Relaxed surfaces of Al2GaTe3 (C2/m)

Miller indices refer to the conventional cell with roughly a = 17.9 Å, b = 4.1 Å, c = 10.7 Å, beta = 107.0°. A slab's termination, or an adsorbate's site, needn't be the most stable one. Unless it was free, the lattice is the bulk crystal's, which may come from another functional.

A (20-1) slab (8 Al, 4 Ga and 12 Te atoms), relaxed in r2SCAN+rVV10:
24
Lattice="4.09 0 0 2.045 11.9264 0 0 0 27.4328" pbc="T T F"
Te 4.09 5.509 7.135
Te 2.045 1.788 7.91
Te 2.045 9.078 8.064
Al 2.045 4.39 8.404
Ga 4.09 7.535 8.898
Al 4.09 1.22 9.568
Al 2.045 10.677 10.21
Ga 2.045 4.37 10.871
Al 4.09 7.497 11.365
Te 4.09 2.831 11.708
Te 4.09 10.096 11.867
Te 2.045 6.383 12.635
Te 2.045 0.993 14.798
Te 2.045 9.207 15.566
Te 4.09 4.545 15.725
Al 2.045 11.806 16.068
Ga 2.045 3.006 16.562
Al 4.09 8.626 17.223
Al 4.09 6.156 17.865
Ga 2.045 11.767 18.535
Al 2.045 2.987 19.029
Te 4.09 10.225 19.369
Te 2.045 5.588 19.523
Te 4.09 1.867 20.298
